Relaxed structures from a DFT study of a free-standing (001) film of 16 cation layers cut from rutile (P42/mnm) SnO2; bare

They can include metastable forms, forms that only their symmetry keeps from distorting, and reference structures, such as a clean host or a free molecule. Many lattices were held, and may come from another functional. Learned potentials proposed many of the starting structures, and made any amorphous part.

A film (32 O and 16 Sn atoms), relaxed in r2SCAN+rVV10:
48
Lattice="4.7479 0 0 0 4.7479 0 0 0 38.2" pbc="T T F"
O 1.371 1.364 6.988
O 3.384 3.378 6.988
Sn 0.004 4.745 7.284
Sn 2.378 2.371 8.557
O 3.803 0.947 8.764
O 0.952 3.796 8.764
O 1.456 1.45 10.251
O 3.299 3.294 10.251
Sn 0.004 4.746 10.361
O 3.826 0.924 11.922
Sn 2.377 2.372 11.854
O 0.929 3.82 11.922
O 1.456 1.451 13.481
O 3.298 3.293 13.481
Sn 0.003 4.746 13.52
O 3.827 0.921 15.107
Sn 2.377 2.372 15.083
O 0.926 3.823 15.107
O 1.455 1.45 16.692
O 3.298 3.293 16.692
Sn 0.002 4.746 16.708
O 3.828 0.92 18.305
Sn 2.376 2.372 18.292
O 0.924 3.824 18.305
O 1.453 1.449 19.896
O 3.298 3.294 19.896
Sn 0.002 4.746 19.908
O 3.828 0.919 21.508
Sn 2.375 2.371 21.492
O 0.923 3.824 21.508
O 1.452 1.448 23.093
O 3.298 3.294 23.093
Sn 0.001 4.745 23.118
O 3.828 0.918 24.72
Sn 2.375 2.371 24.68
O 0.922 3.824 24.72
O 1.449 1.445 26.279
O 3.3 3.297 26.279
Sn 0.001 4.745 26.347
Sn 2.375 2.371 27.839
O 3.827 0.919 27.949
O 0.923 3.823 27.949
O 1.426 1.422 29.436
O 3.324 3.32 29.436
Sn 0.001 4.745 29.643
Sn 2.375 2.371 30.916
O 3.743 1.004 31.212
O 1.009 3.738 31.212
